Relaxed point defects in ZnP2 (P21/c)

Each is one defect in a periodic cell, named by the atoms that it adds and removes. Nearby atoms may have rearranged, and its site needn't be the most stable one. Unless it was free, the lattice is the bulk crystal's, which may come from another functional.

Si in place of one P atom (P63SiZn32, charge -1), relaxed in r2SCAN:
96
Lattice="7.1996 -7.2639 7.3599 7.1996 7.2639 7.3599 -10.4216 -7.2639 7.3584" pbc="T T T"
P 0.034 -1.76 2.91
P 1.439 -0.11 3.143
P -2.951 -3.773 4.126
Zn -1.703 -1.779 4.466
P 2.147 -3.097 5.267
Zn 2.281 -0.687 5.329
Zn -4.695 -4.319 5.712
Zn 4.103 -4.333 5.714
Zn 4.119 2.951 5.7
P 4.243 0.543 5.773
Zn -0.688 -5.444 6.589
P -0.763 -1.864 6.59
P 0.633 -3.512 6.821
P 0.542 -0.142 6.916
P -3.773 -7.126 7.81
P 5.036 -7.12 7.802
P 5.03 0.149 7.805
P 4.936 -3.751 7.892
P -3.858 -3.749 7.898
P 4.943 3.518 7.899
P -2.454 -5.404 8.127
P 6.35 -5.395 8.133
Zn -2.508 -1.837 8.134
Zn 6.3 -1.842 8.14
P 6.352 1.869 8.134
Zn 6.301 5.423 8.137
P 1.365 -7.79 8.947
P 1.345 -0.53 8.94
P -7.464 -7.795 8.953
Zn 1.48 -2.942 8.999
Zn -5.506 -6.557 9.383
Zn 3.298 -6.578 9.408
P 3.426 -4.183 9.446
Zn 3.286 0.718 9.401
P -5.365 -4.152 9.462
P 3.436 3.118 9.465
P -1.573 -9.013 10.299
Zn -1.512 -5.483 10.253
Zn 7.278 -5.457 10.27
P -1.567 -1.759 10.265
P 7.237 -1.757 10.254
Zn 7.279 1.785 10.269
P -0.147 -7.378 10.504
P -0.162 -0.108 10.5
P 8.644 -0.118 10.496
P -0.257 -3.486 10.597
P 8.554 -3.48 10.6
P 8.545 3.778 10.601
P -4.58 -11.038 11.488
P -4.556 -3.772 11.485
P 4.225 -3.746 11.459
P -4.668 -7.143 11.574
P 4.156 -7.127 11.589
P 4.133 0.12 11.565
Zn -3.308 -9.049 11.835
P -3.25 -5.501 11.809
P 5.546 -5.465 11.823
Zn -3.297 -1.786 11.821
Zn 5.505 -1.782 11.83
P 5.548 1.758 11.823
P 0.545 -10.365 12.617
P 0.544 -3.095 12.622
P 9.378 -3.102 12.616
Zn 0.684 -7.957 12.681
Zn 0.684 -0.688 12.683
Zn 9.472 -0.693 12.695
P 2.634 -6.719 13.138
Zn 2.513 -4.307 13.076
P 2.635 0.54 13.137
P 11.445 0.525 13.129
Zn -2.324 -12.681 13.946
Zn -2.324 -5.422 13.945
Zn 6.504 -5.403 13.948
P -2.371 -9.14 13.96
P -2.369 -1.862 13.953
Si 6.404 -1.895 13.952
P -0.956 -10.78 14.188
P -0.963 -3.511 14.184
P 7.891 -3.55 14.187
P -1.058 -7.41 14.279
P -1.054 -0.14 14.282
P 7.77 -0.13 14.283
P 3.434 -7.109 15.165
P 3.314 -3.728 15.281
P 4.737 -5.375 15.485
Zn 4.706 -1.856 15.518
P -0.259 -7.799 16.305
Zn 8.683 -2.925 16.342
Zn -0.132 -10.204 16.376
Zn -0.135 -2.944 16.376
Zn 1.695 -6.582 16.76
P 1.809 -4.186 16.83
Zn 5.679 -5.456 17.609
P 6.944 -3.474 17.95
P 2.544 -7.147 18.941
P 3.945 -5.492 19.172

Si in place of one P atom (P63SiZn32, charge +1), relaxed in r2SCAN:
96
Lattice="7.1996 -7.2639 7.3599 7.1996 7.2639 7.3599 -10.4216 -7.2639 7.3584" pbc="T T T"
P 0.05 -1.779 2.912
P 1.452 -0.13 3.155
P -2.952 -3.764 4.126
Zn -1.682 -1.789 4.463
P 2.159 -3.106 5.269
Zn 2.304 -0.705 5.333
Zn -4.699 -4.304 5.7
Zn 4.113 -4.328 5.713
Zn 4.146 2.919 5.712
P 4.261 0.52 5.772
Zn -0.702 -5.4 6.589
P -0.748 -1.857 6.589
P 0.646 -3.505 6.824
P 0.564 -0.145 6.918
P -3.812 -7.089 7.789
P 5.062 -7.125 7.807
P 5.045 0.147 7.81
P 4.954 -3.758 7.9
P -3.867 -3.738 7.886
P 4.968 3.513 7.896
P -2.47 -5.395 8.117
P 6.369 -5.399 8.142
Zn -2.502 -1.838 8.126
P 6.366 1.86 8.139
Zn 6.318 5.418 8.14
Zn 6.285 -1.837 8.167
P -7.467 -7.803 8.949
P 1.35 -0.536 8.947
P 1.391 -7.793 8.96
Zn 1.486 -2.939 9.002
Zn -5.54 -6.55 9.402
Zn 3.327 -6.575 9.399
P 3.429 -4.183 9.437
Zn 3.286 0.713 9.376
P -5.364 -4.153 9.457
P 3.464 3.107 9.456
P -1.528 -9.055 10.189
Zn -1.523 -5.462 10.242
Zn 7.291 -5.497 10.275
P -1.569 -1.773 10.258
P 7.26 -1.812 10.344
Zn 7.281 1.79 10.274
P -0.169 -7.38 10.464
P -0.167 -0.122 10.497
P 8.634 -0.123 10.531
P -0.251 -3.491 10.589
P 8.576 -3.521 10.636
P 8.559 3.761 10.606
P -4.579 -11.048 11.469
P -4.557 -3.774 11.479
P 4.199 -3.803 11.471
P 4.159 -7.152 11.577
P -4.65 -7.147 11.567
P 4.124 0.14 11.571
Zn -3.315 -9.077 11.773
P -3.247 -5.497 11.807
P 5.548 -5.495 11.82
Zn -3.295 -1.792 11.817
Zn 5.373 -1.816 11.817
P 5.546 1.773 11.826
P 0.535 -10.361 12.614
P 0.538 -3.098 12.618
P 9.402 -3.121 12.648
Zn 0.678 -7.959 12.68
Zn 0.665 -0.693 12.684
Zn 9.535 -0.708 12.704
P 2.633 -6.743 13.12
Zn 2.466 -4.352 13.061
P 11.469 0.534 13.141
P 2.605 0.559 13.116
Zn -2.328 -12.693 13.934
P -2.363 -9.11 13.945
Zn -2.322 -5.41 13.941
Zn 6.493 -5.442 13.946
P -2.369 -1.863 13.946
Si 6.504 -1.847 13.956
P -0.976 -10.779 14.173
P 7.886 -3.574 14.193
P -0.965 -3.511 14.181
P -1.057 -7.392 14.289
P -1.059 -0.141 14.281
P 7.799 -0.075 14.3
P 3.42 -7.128 15.154
P 3.299 -3.77 15.247
Zn 4.575 -1.82 15.425
P 4.729 -5.402 15.48
P -0.276 -7.802 16.323
Zn -0.121 -10.205 16.371
Zn -0.137 -2.945 16.369
Zn 8.724 -2.935 16.373
Zn 1.691 -6.586 16.762
P 1.803 -4.185 16.816
Zn 5.674 -5.489 17.603
P 6.962 -3.515 17.937
P 2.548 -7.153 18.936
P 3.945 -5.497 19.162

Si in place of one P atom (P63SiZn32, atomic moments summing to 0.5 μB), relaxed in r2SCAN:
96
Lattice="7.1996 -7.2639 7.3599 7.1996 7.2639 7.3599 -10.4216 -7.2639 7.3584" pbc="T T T"
P 0.042 -1.771 2.909
P 1.446 -0.121 3.148
P -2.949 -3.77 4.124
Zn -1.688 -1.787 4.464
P 2.155 -3.1 5.265
Zn 2.292 -0.694 5.33
Zn -4.696 -4.308 5.703
Zn 4.111 -4.328 5.711
Zn 4.13 2.934 5.704
P 4.254 0.53 5.773
Zn -0.697 -5.418 6.589
P -0.755 -1.862 6.589
P 0.643 -3.509 6.822
P 0.553 -0.144 6.917
P -3.801 -7.099 7.799
P 5.051 -7.123 7.803
P 5.039 0.148 7.807
P 4.944 -3.755 7.895
P -3.867 -3.741 7.89
P 4.955 3.514 7.895
P -2.464 -5.394 8.121
P 6.359 -5.396 8.135
Zn -2.503 -1.839 8.13
P 6.36 1.865 8.134
Zn 6.311 5.418 8.137
Zn 6.294 -1.841 8.153
P -7.467 -7.801 8.949
P 1.349 -0.535 8.942
P 1.379 -7.79 8.953
Zn 1.483 -2.942 9
Zn -5.528 -6.552 9.396
Zn 3.317 -6.579 9.403
P 3.428 -4.184 9.443
Zn 3.287 0.714 9.386
P -5.366 -4.152 9.46
P 3.451 3.11 9.46
P -1.548 -9.038 10.225
Zn -1.519 -5.475 10.246
Zn 7.284 -5.481 10.269
P -1.568 -1.767 10.26
P 7.246 -1.786 10.304
Zn 7.281 1.784 10.268
P -0.157 -7.381 10.483
P -0.164 -0.117 10.497
P 8.641 -0.122 10.518
P -0.254 -3.491 10.593
P 8.564 -3.504 10.616
P 8.552 3.767 10.601
P -4.576 -11.043 11.477
P -4.556 -3.777 11.483
P 4.211 -3.783 11.468
P -4.659 -7.148 11.569
P 4.157 -7.145 11.582
P 4.123 0.133 11.567
Zn -3.303 -9.064 11.794
P -3.247 -5.504 11.808
P 5.549 -5.487 11.821
Zn -3.294 -1.792 11.818
Zn 5.426 -1.798 11.821
P 5.549 1.762 11.823
P 0.538 -10.362 12.613
P 0.54 -3.096 12.619
P 9.386 -3.116 12.631
Zn 0.677 -7.957 12.68
Zn 0.672 -0.689 12.683
Zn 9.509 -0.706 12.7
P 2.634 -6.734 13.127
Zn 2.485 -4.333 13.069
P 11.46 0.53 13.134
P 2.616 0.553 13.126
Zn -2.326 -12.685 13.94
P -2.369 -9.124 13.948
Zn -2.322 -5.418 13.942
Zn 6.498 -5.424 13.947
P -2.369 -1.865 13.948
Si 6.469 -1.867 13.954
P -0.965 -10.778 14.179
P 7.894 -3.567 14.194
P -0.964 -3.513 14.182
P -1.056 -7.403 14.285
P -1.059 -0.141 14.28
P 7.794 -0.095 14.29
P 3.427 -7.12 15.157
P 3.304 -3.754 15.259
P 4.734 -5.389 15.482
Zn 4.623 -1.827 15.454
P -0.27 -7.802 16.316
Zn -0.13 -10.206 16.373
Zn -0.136 -2.946 16.371
Zn 8.706 -2.929 16.36
Zn 1.694 -6.585 16.76
P 1.808 -4.185 16.822
Zn 5.674 -5.477 17.606
P 6.955 -3.499 17.94
P 2.546 -7.153 18.938
P 3.945 -5.498 19.167

Ge in place of one P atom (GeP31Zn16, charge -1), relaxed in r2SCAN:
48
Lattice="7.1996 0 7.3599 1.611 7.2639 -7.3591 -1.611 7.2639 7.3591" pbc="T T T"
Zn 1.707 9.061 -4.461
P 1.665 5.525 -4.404
P 3.086 7.163 -4.213
Zn 3.899 6.569 -2.025
P 5.867 7.779 -1.582
Zn 0.913 1.82 -0.783
P 0.84 5.38 -0.765
Zn 0.906 9.108 -0.79
Ge 0.749 12.617 -0.779
P 2.246 3.743 -0.54
P 2.317 10.944 -0.532
P 2.144 7.112 -0.45
P 6.652 7.402 0.453
Zn 3.088 4.318 1.642
P 2.963 6.738 1.57
Zn 3.093 11.606 1.613
Zn 4.912 7.963 2.01
P 5.037 3.087 2.093
P 5.028 10.348 2.068
P 0.056 5.513 2.895
Zn 0.092 9.062 2.893
P 1.461 7.155 3.136
P 1.364 3.789 3.24
P 1.362 11.058 3.242
P 5.85 3.479 4.116
P 5.834 10.759 4.077
P 5.758 7.385 4.209
P 7.157 9.043 4.441
Zn 7.107 5.476 4.472
P 2.182 4.156 5.263
Zn 2.281 6.566 5.345
P 2.157 11.433 5.271
Zn 4.12 2.933 5.701
Zn 4.121 10.217 5.707
P 4.25 7.792 5.769
P 0.586 7.161 6.915
P 5.043 7.415 7.802
P 4.952 3.513 7.891
P 4.935 10.798 7.908
P 6.362 1.864 8.126
Zn 6.308 5.428 8.143
P 6.359 9.149 8.122
Zn 6.282 12.681 8.215
P 1.368 6.76 8.932
Zn 3.294 7.974 9.402
P 4.139 7.377 11.559
Zn 5.482 5.465 11.774
P 5.55 9.018 11.806

Ge in place of one P atom (GeP63Zn32, charge +1), relaxed in r2SCAN:
96
Lattice="7.1996 -7.2639 7.3599 7.1996 7.2639 7.3599 -10.4216 -7.2639 7.3584" pbc="T T T"
P 0.048 -1.777 2.915
P 1.45 -0.128 3.156
P -2.95 -3.763 4.13
Zn -1.682 -1.788 4.467
P 2.157 -3.104 5.272
Zn 2.302 -0.703 5.333
Zn -4.701 -4.297 5.701
Zn 4.11 -4.329 5.714
Zn 4.149 2.923 5.716
P 4.258 0.524 5.775
Zn -0.705 -5.394 6.595
P -0.751 -1.855 6.591
P 0.642 -3.502 6.825
P 0.561 -0.146 6.918
P -3.828 -7.071 7.79
P 5.062 -7.124 7.809
P 5.043 0.151 7.812
P 4.951 -3.758 7.899
P -3.874 -3.731 7.889
P 4.97 3.516 7.9
P -2.475 -5.387 8.12
P 6.368 -5.397 8.144
Zn -2.502 -1.836 8.129
P 6.367 1.862 8.142
Zn 6.319 5.42 8.143
Zn 6.283 -1.835 8.168
P 1.348 -0.535 8.946
P -7.467 -7.802 8.952
P 1.391 -7.793 8.957
Zn 1.482 -2.939 9.001
Zn 3.326 -6.581 9.399
Zn -5.547 -6.543 9.411
P 3.422 -4.191 9.429
Zn 3.278 0.724 9.369
P -5.367 -4.148 9.464
P 3.466 3.114 9.461
P -1.524 -9.051 10.193
Zn -1.525 -5.46 10.243
Zn 7.29 -5.496 10.275
P -1.57 -1.77 10.259
P 7.264 -1.811 10.345
Zn 7.279 1.791 10.276
P -0.165 -7.375 10.465
P -0.168 -0.12 10.497
P 8.634 -0.12 10.535
P -0.254 -3.489 10.59
P 8.577 -3.522 10.639
P 8.557 3.763 10.608
P -4.581 -11.05 11.472
P -4.555 -3.772 11.483
P 4.183 -3.816 11.464
P 4.156 -7.154 11.577
P -4.653 -7.145 11.571
P 4.11 0.154 11.566
Zn 5.331 -1.816 11.734
Zn -3.318 -9.076 11.775
P -3.245 -5.497 11.809
P 5.545 -5.497 11.817
Zn -3.292 -1.792 11.821
P 5.547 1.772 11.83
P 0.533 -10.357 12.613
P 0.534 -3.095 12.618
Zn 0.675 -7.956 12.682
P 9.403 -3.123 12.653
Zn 0.66 -0.692 12.685
Zn 9.535 -0.708 12.71
P 2.633 -6.744 13.123
Zn 2.456 -4.356 13.06
P 11.471 0.532 13.142
P 2.595 0.565 13.116
Zn -2.329 -12.691 13.936
P -2.366 -9.11 13.946
Zn -2.324 -5.409 13.943
Zn 6.493 -5.446 13.941
P -2.369 -1.861 13.949
Ge 6.44 -1.851 13.944
P -0.976 -10.777 14.173
P 7.91 -3.604 14.202
P -0.966 -3.51 14.183
P -1.059 -7.391 14.292
P -1.061 -0.139 14.285
P 7.818 -0.047 14.304
P 3.419 -7.126 15.158
P 3.281 -3.778 15.25
P 4.728 -5.398 15.48
Zn 4.501 -1.813 15.486
P -0.279 -7.803 16.325
Zn -0.124 -10.204 16.372
Zn -0.14 -2.945 16.372
Zn 8.726 -2.934 16.369
Zn 1.688 -6.592 16.77
P 1.794 -4.193 16.824
Zn 5.672 -5.486 17.603
P 6.963 -3.514 17.937
P 2.552 -7.155 18.94
P 3.946 -5.497 19.163

Ge in place of one P atom (GeP63Zn32, atomic moments summing to 0.6 μB), relaxed in r2SCAN:
96
Lattice="7.1996 -7.2639 7.3599 7.1996 7.2639 7.3599 -10.4216 -7.2639 7.3584" pbc="T T T"
P 0.042 -1.769 2.91
P 1.445 -0.12 3.148
P -2.946 -3.768 4.126
Zn -1.688 -1.785 4.466
P 2.154 -3.099 5.266
Zn 2.291 -0.693 5.33
Zn -4.695 -4.304 5.703
Zn 4.11 -4.329 5.71
Zn 4.135 2.938 5.705
P 4.252 0.534 5.774
Zn -0.694 -5.417 6.591
P -0.755 -1.861 6.589
P 0.641 -3.506 6.821
P 0.551 -0.145 6.915
P -3.81 -7.086 7.803
P 5.054 -7.123 7.802
P 5.04 0.15 7.807
P 4.944 -3.755 7.892
P -3.867 -3.735 7.892
P 4.958 3.517 7.898
P -2.464 -5.389 8.121
P 6.361 -5.395 8.135
Zn -2.501 -1.835 8.13
P 6.363 1.867 8.135
Zn 6.313 5.42 8.138
Zn 6.294 -1.841 8.151
P 1.349 -0.532 8.94
P -7.466 -7.798 8.951
P 1.382 -7.787 8.951
Zn 1.483 -2.939 8.997
Zn 3.318 -6.582 9.402
Zn -5.534 -6.543 9.4
P 3.424 -4.19 9.433
Zn 3.282 0.724 9.379
P -5.365 -4.146 9.463
P 3.455 3.117 9.462
P -1.544 -9.032 10.242
Zn -1.517 -5.472 10.245
Zn 7.284 -5.479 10.268
P -1.566 -1.763 10.261
P 7.252 -1.786 10.299
Zn 7.281 1.785 10.269
P -0.151 -7.375 10.485
P -0.162 -0.113 10.496
P 8.643 -0.12 10.52
P -0.253 -3.487 10.591
P 8.567 -3.504 10.617
P 8.551 3.769 10.602
P -4.576 -11.042 11.478
P -4.552 -3.773 11.483
P 4.197 -3.791 11.46
P -4.66 -7.143 11.572
P 4.159 -7.144 11.582
P 4.114 0.144 11.562
Zn -3.305 -9.059 11.802
P -3.245 -5.501 11.807
P 5.548 -5.484 11.819
Zn -3.291 -1.791 11.82
Zn 5.392 -1.801 11.75
P 5.551 1.762 11.825
P 0.54 -10.358 12.613
P 0.539 -3.092 12.618
P 9.391 -3.117 12.632
Zn 0.679 -7.954 12.682
Zn 0.67 -0.686 12.683
Zn 9.511 -0.706 12.705
P 2.636 -6.734 13.129
Zn 2.477 -4.336 13.068
P 11.463 0.529 13.133
P 2.612 0.557 13.127
Zn -2.324 -12.683 13.94
Zn -2.321 -5.418 13.942
Zn 6.503 -5.424 13.943
P -2.368 -1.862 13.949
Ge 6.406 -1.875 13.942
P -2.368 -9.123 13.95
P -0.962 -10.776 14.179
P 7.924 -3.595 14.201
P -0.964 -3.511 14.182
P -1.054 -7.401 14.287
P -1.058 -0.139 14.282
P 7.816 -0.071 14.294
P 3.43 -7.116 15.16
P 3.293 -3.757 15.262
P 4.737 -5.384 15.48
Zn 4.571 -1.82 15.515
P -0.269 -7.801 16.317
Zn -0.129 -10.204 16.374
Zn -0.137 -2.945 16.372
Zn 8.711 -2.925 16.357
Zn 1.695 -6.588 16.764
P 1.802 -4.189 16.827
Zn 5.676 -5.472 17.604
P 6.959 -3.496 17.941
P 2.552 -7.152 18.94
P 3.949 -5.494 19.167

Sn in place of one P atom (P31SnZn16, atomic moments summing to 0.6 μB), relaxed in r2SCAN:
48
Lattice="7.1996 0 7.3599 1.611 7.2639 -7.3591 -1.611 7.2639 7.3591" pbc="T T T"
Zn 1.714 9.081 -4.47
P 1.65 5.526 -4.446
P 3.055 7.177 -4.208
Zn 3.89 6.567 -2.023
P 5.842 7.803 -1.595
Zn 0.894 1.813 -0.786
P 0.838 5.329 -0.76
Zn 0.763 8.874 -0.79
P 0.789 12.736 -0.741
P 2.25 3.7 -0.54
P 2.133 7.049 -0.456
Sn 2.343 10.812 -0.487
P 6.604 7.435 0.447
Zn 3.115 4.328 1.612
P 2.952 6.736 1.565
Zn 3.194 11.701 1.862
Zn 4.869 7.996 2.015
P 5.07 3.112 2.087
P 5.081 10.385 2.127
P 0.06 5.504 2.91
Zn 0.102 9.062 2.871
P 1.452 7.17 3.115
P 1.386 3.798 3.182
P 1.345 11.067 3.243
P 5.914 3.464 4.102
P 5.715 7.358 4.193
P 5.886 10.731 4.153
P 7.159 8.977 4.428
Zn 7.107 5.47 4.462
P 2.354 4.256 5.113
Zn 2.284 6.608 5.3
P 2.143 11.427 5.27
Zn 4.18 2.953 5.657
Zn 4.109 10.211 5.704
P 4.226 7.805 5.76
P 0.548 7.135 6.911
P 4.968 7.384 7.802
P 4.954 3.527 7.887
P 4.954 10.78 7.879
P 6.346 1.871 8.124
Zn 6.286 5.439 8.148
P 6.304 9.083 8.132
Zn 6.257 12.737 8.143
P 1.334 6.796 8.956
Zn 3.272 7.997 9.401
P 4.128 7.367 11.565
Zn 5.507 5.47 11.828
P 5.575 8.988 11.793

Sn in place of one P atom (P31SnZn16, charge -1), relaxed in r2SCAN:
48
Lattice="7.1996 0 7.3599 1.611 7.2639 -7.3591 -1.611 7.2639 7.3591" pbc="T T T"
Zn 1.717 9.079 -4.48
P 1.66 5.578 -4.308
P 3.108 7.192 -4.225
Zn 3.898 6.562 -2.044
P 5.865 7.781 -1.583
Zn 0.923 1.822 -0.804
Zn 0.912 9.08 -0.825
P 0.829 5.345 -0.7
Sn 0.704 12.49 -0.678
P 2.26 3.731 -0.552
P 2.132 7.086 -0.475
P 2.495 10.786 -0.541
P 6.632 7.437 0.457
P 2.957 6.739 1.538
Zn 3.089 4.332 1.612
Zn 3.091 11.63 1.606
Zn 4.883 7.969 2
P 5.011 3.074 2.109
P 5.009 10.337 2.052
P 0.059 5.541 2.948
Zn 0.107 9.081 2.861
P 1.48 7.176 3.132
P 1.371 3.807 3.21
P 1.348 11.087 3.22
P 5.877 3.469 4.107
P 5.821 10.741 4.052
P 5.754 7.384 4.207
P 7.162 9.04 4.415
Zn 7.081 5.475 4.553
P 2.241 4.14 5.206
P 2.161 11.435 5.244
Zn 2.308 6.547 5.316
Zn 4.165 2.927 5.682
Zn 4.119 10.22 5.697
P 4.253 7.798 5.77
P 0.646 7.202 6.891
P 5.056 7.441 7.8
P 4.939 3.523 7.891
P 4.885 10.813 7.924
P 6.367 1.88 8.109
P 6.362 9.192 8.099
Zn 6.28 5.446 8.21
Zn 6.119 12.722 8.411
P 1.387 6.772 8.902
Zn 3.302 7.972 9.403
P 4.136 7.379 11.556
Zn 5.399 5.439 11.74
P 5.572 9.007 11.786

Sn in place of one P atom (P63SnZn32, charge +1), relaxed in r2SCAN:
96
Lattice="7.1996 -7.2639 7.3599 7.1996 7.2639 7.3599 -10.4216 -7.2639 7.3584" pbc="T T T"
P 0.042 -1.771 2.913
P 1.448 -0.126 3.157
P -2.937 -3.763 4.13
Zn -1.679 -1.786 4.469
P 2.156 -3.096 5.27
Zn 2.295 -0.694 5.336
Zn -4.698 -4.286 5.7
Zn 4.106 -4.33 5.714
Zn 4.173 2.923 5.703
P 4.262 0.525 5.771
Zn -0.709 -5.373 6.601
P -0.757 -1.856 6.589
P 0.638 -3.491 6.821
P 0.549 -0.152 6.914
P 5.068 -7.124 7.807
P -3.861 -7.036 7.794
P 5.041 0.154 7.812
P 4.947 -3.756 7.892
P -3.881 -3.719 7.893
P 4.971 3.52 7.9
P -2.481 -5.374 8.121
P 6.369 -5.391 8.134
Zn -2.502 -1.829 8.129
P 6.369 1.865 8.137
Zn 6.321 5.421 8.141
Zn 6.284 -1.835 8.157
P 1.348 -0.531 8.938
P -7.472 -7.797 8.952
P 1.407 -7.785 8.967
Zn 1.476 -2.937 8.995
Zn 3.342 -6.595 9.41
Zn -5.575 -6.51 9.415
P 3.404 -4.212 9.402
Zn 3.266 0.744 9.353
P -5.372 -4.124 9.471
P 3.473 3.126 9.467
P -1.524 -9.038 10.192
Zn -1.523 -5.456 10.237
Zn 7.289 -5.495 10.265
P -1.571 -1.763 10.256
P 7.263 -1.808 10.341
Zn 7.284 1.795 10.27
P -0.156 -7.364 10.464
P -0.167 -0.114 10.489
P 8.638 -0.118 10.538
P -0.255 -3.482 10.587
P 8.577 -3.524 10.644
P 8.554 3.772 10.607
P 4.153 -3.831 11.435
P -4.587 -11.053 11.477
P -4.533 -3.769 11.48
P 4.163 -7.15 11.589
P -4.657 -7.143 11.558
Zn 5.241 -1.81 11.561
P 4.083 0.183 11.552
Zn -3.32 -9.075 11.776
P -3.239 -5.505 11.802
P 5.546 -5.487 11.809
Zn -3.282 -1.788 11.825
P 5.555 1.766 11.83
P 0.53 -10.355 12.606
P 0.529 -3.095 12.617
P 9.433 -3.126 12.644
Zn 0.669 -7.957 12.679
Zn 0.65 -0.693 12.676
Zn 9.551 -0.708 12.706
P 2.629 -6.746 13.125
Zn 2.442 -4.361 13.055
P 11.484 0.533 13.137
P 2.573 0.575 13.113
Zn -2.326 -12.688 13.931
P -2.368 -9.117 13.941
Zn 6.487 -5.456 13.931
Zn -2.325 -5.411 13.936
Sn 6.375 -1.873 13.931
P -2.367 -1.861 13.953
P -0.969 -10.778 14.173
P 8.016 -3.708 14.227
P -0.967 -3.511 14.185
P -1.061 -7.395 14.289
P -1.059 -0.137 14.282
P 7.9 0.041 14.317
P 3.419 -7.117 15.158
P 3.24 -3.789 15.257
P 4.724 -5.382 15.481
Zn 4.344 -1.798 15.602
P -0.288 -7.807 16.322
Zn -0.138 -10.201 16.372
Zn -0.143 -2.942 16.373
Zn 8.738 -2.922 16.384
Zn 1.681 -6.607 16.773
P 1.772 -4.214 16.839
Zn 5.671 -5.479 17.6
P 6.965 -3.507 17.93
P 2.559 -7.157 18.938
P 3.949 -5.496 19.16

Al in place of one P atom (AlP31Zn16, charge -2), relaxed in r2SCAN:
48
Lattice="7.1996 0 7.3599 1.611 7.2639 -7.3591 -1.611 7.2639 7.3591" pbc="T T T"
Zn 1.688 9.058 -4.469
P 1.662 5.494 -4.444
P 3.047 7.154 -4.199
Zn 3.908 6.595 -2.029
P 5.901 7.767 -1.602
Zn 0.896 1.818 -0.768
P 0.841 5.413 -0.774
Zn 0.838 9.117 -0.742
P 0.824 12.671 -0.749
P 2.25 3.757 -0.544
P 2.154 7.148 -0.461
P 2.168 10.983 -0.442
P 6.626 7.379 0.457
Zn 3.071 4.321 1.623
P 2.953 6.759 1.566
Zn 3.072 11.576 1.643
Zn 4.897 7.995 2.012
P 5.043 3.114 2.114
P 5.073 10.389 2.057
P 0.052 5.515 2.847
Zn 0.11 9.03 2.89
P 1.319 3.756 3.09
P 1.476 7.15 3.145
P 1.372 11.039 3.255
P 5.858 10.77 4.094
P 5.875 3.455 4.154
P 5.732 7.399 4.21
Zn 7.102 5.474 4.453
P 7.152 9.04 4.454
Al 2.177 4.09 5.262
Zn 2.358 6.503 5.344
P 2.148 11.445 5.275
Zn 4.156 2.882 5.716
Zn 4.134 10.258 5.711
P 4.214 7.865 5.753
P 0.573 7.129 6.914
P 4.957 7.409 7.777
P 5.014 3.479 7.858
P 4.954 10.782 7.916
P 6.362 1.801 8.14
Zn 6.271 5.459 8.123
Zn 6.304 12.705 8.148
P 6.305 9.089 8.151
P 1.324 6.75 8.957
Zn 3.268 7.982 9.4
P 4.184 7.347 11.545
Zn 5.577 5.459 11.806
P 5.583 9 11.802

Al in place of one P atom (AlP31Zn16), relaxed in r2SCAN:
48
Lattice="7.1996 0 7.3599 1.611 7.2639 -7.3591 -1.611 7.2639 7.3591" pbc="T T T"
Zn 1.695 9.002 -4.481
P 1.678 5.48 -4.447
P 3.075 7.128 -4.202
Zn 3.925 6.562 -2.017
P 5.886 7.78 -1.596
Zn 0.893 1.832 -0.768
P 0.859 5.388 -0.767
P 0.789 12.644 -0.779
Zn 0.848 9.059 -0.741
P 2.265 3.733 -0.541
P 2.172 7.113 -0.43
P 2.126 10.986 -0.4
P 6.636 7.374 0.44
Zn 3.11 4.299 1.61
P 2.982 6.712 1.585
Zn 3.091 11.559 1.675
Zn 4.917 7.963 2.016
P 5.056 3.094 2.123
P 5.07 10.352 2.064
P 0.006 5.488 2.87
Zn 0.101 9.045 2.894
P 1.299 3.752 3.032
P 1.433 7.115 3.111
P 1.381 11.024 3.259
P 5.9 3.463 4.144
P 5.85 10.733 4.1
P 5.765 7.368 4.203
Zn 7.138 5.464 4.461
P 7.17 9.017 4.454
Al 2.036 3.65 5.224
Zn 2.198 7.033 5.318
P 2.155 11.423 5.276
Zn 4.218 2.938 5.728
Zn 4.131 10.243 5.717
P 4.286 7.829 5.775
P 0.513 7.092 6.943
P 4.995 7.38 7.806
P 5.01 3.475 7.889
P 4.952 10.764 7.919
P 6.366 1.792 8.14
Zn 6.291 5.427 8.111
P 6.319 9.087 8.15
Zn 6.293 12.687 8.159
P 1.355 6.715 8.962
Zn 3.286 7.974 9.4
P 4.16 7.356 11.558
Zn 5.502 5.446 11.797
P 5.581 8.988 11.809
